Relaxed structures: R-3m As(0001) on Fm-3m Cu(111)

3 cells of As(0001) on 7 of Cu(111), with [1-100] along [2-31]; the film is strained by +2.4% and +2.4% in the plane and −4.8% along its normal. The learned potential PET-MAD placed the film on the substrate, for up to three pairs of terminations. DFT then relaxed up to 6 Å on each side of the interface, with the rest of the substrate held and the rest of the film rigid, and the same atoms of each slab alone.

The interface (As24Cu42), relaxed in r2SCAN+rVV10:
66
Lattice="-1.262 6.5574 0 -5.0479 -4.3716 0 0 0 38.4" pbc="T T F"
Cu -5.047 -1.462 7.35
Cu -2.523 -1.462 7.35
Cu -3.785 0.724 7.35
Cu -1.261 0.724 7.35
Cu -5.047 2.91 7.35
Cu -2.523 2.91 7.35
Cu -1.261 5.095 7.35
Cu -5.048 -2.92 9.377
Cu -3.786 -0.734 9.377
Cu -1.262 -0.734 9.377
Cu -5.048 1.452 9.377
Cu -2.524 1.452 9.377
Cu -3.786 3.638 9.377
Cu -1.262 3.638 9.377
Cu -3.781 -2.184 11.41
Cu -5.043 0.002 11.41
Cu -2.519 0.002 11.41
Cu -6.305 2.188 11.41
Cu -3.781 2.188 11.41
Cu -1.257 2.188 11.41
Cu -2.519 4.374 11.41
Cu -5.05 -1.457 13.453
Cu -2.516 -1.454 13.454
Cu -3.786 0.737 13.457
Cu -1.263 0.729 13.467
Cu -5.049 2.921 13.465
Cu -2.522 2.918 13.473
Cu -1.256 5.105 13.465
Cu -5.046 -2.909 15.518
Cu -3.774 -0.73 15.468
Cu -1.249 -0.738 15.522
Cu -5.029 1.463 15.52
Cu -2.518 1.453 15.514
Cu -1.241 3.641 15.509
Cu -3.777 3.65 15.511
Cu -3.768 -2.172 17.536
Cu -5.022 -0.001 17.54
Cu -2.514 -0.001 17.539
Cu -6.291 2.19 17.545
Cu -3.764 2.206 17.567
Cu -1.261 2.181 17.568
Cu -2.494 4.364 17.561
As -3.735 -0.627 19.697
As -2.47 3.001 19.699
As -4.991 -4.277 19.868
As -5.396 -2.08 21.044
As -1.629 -1.376 21.048
As -4.127 1.543 21.042
As -3.337 -2.809 23.148
As -5.857 0.114 23.149
As -2.06 0.827 23.149
As -5 -4.271 24.399
As -3.738 -0.628 24.399
As -2.476 3.015 24.399
As -5.421 -2.086 26.553
As -1.635 -1.358 26.553
As -4.159 1.557 26.553
As -3.317 -2.814 27.8
As -5.841 0.1 27.8
As -2.055 0.829 27.8
As -4.996 -4.268 29.981
As -3.734 -0.625 29.981
As -2.472 3.018 29.981
As -5.415 -2.082 31.241
As -1.629 -1.354 31.241
As -4.153 1.561 31.241

The strained slab of R-3m As(0001) alone (As24), relaxed in r2SCAN+rVV10:
24
Lattice="-1.262 6.5574 0 -5.0479 -4.3716 0 0 0 25.6" pbc="T T F"
As -4.988 -4.236 7.003
As -3.725 -0.593 7.003
As -2.463 3.051 7.002
As -5.404 -2.051 8.27
As -1.618 -1.323 8.27
As -4.141 1.592 8.267
As -3.311 -2.783 10.475
As -5.834 0.132 10.475
As -2.049 0.86 10.475
As -4.986 -4.243 11.717
As -3.724 -0.6 11.717
As -2.462 3.043 11.717
As -5.406 -2.058 13.871
As -1.621 -1.33 13.871
As -4.144 1.585 13.871
As -3.302 -2.786 15.118
As -5.826 0.128 15.118
As -2.04 0.857 15.118
As -4.981 -4.24 17.299
As -3.719 -0.597 17.299
As -2.457 3.046 17.299
As -5.401 -2.054 18.559
As -1.615 -1.326 18.559
As -4.139 1.589 18.559
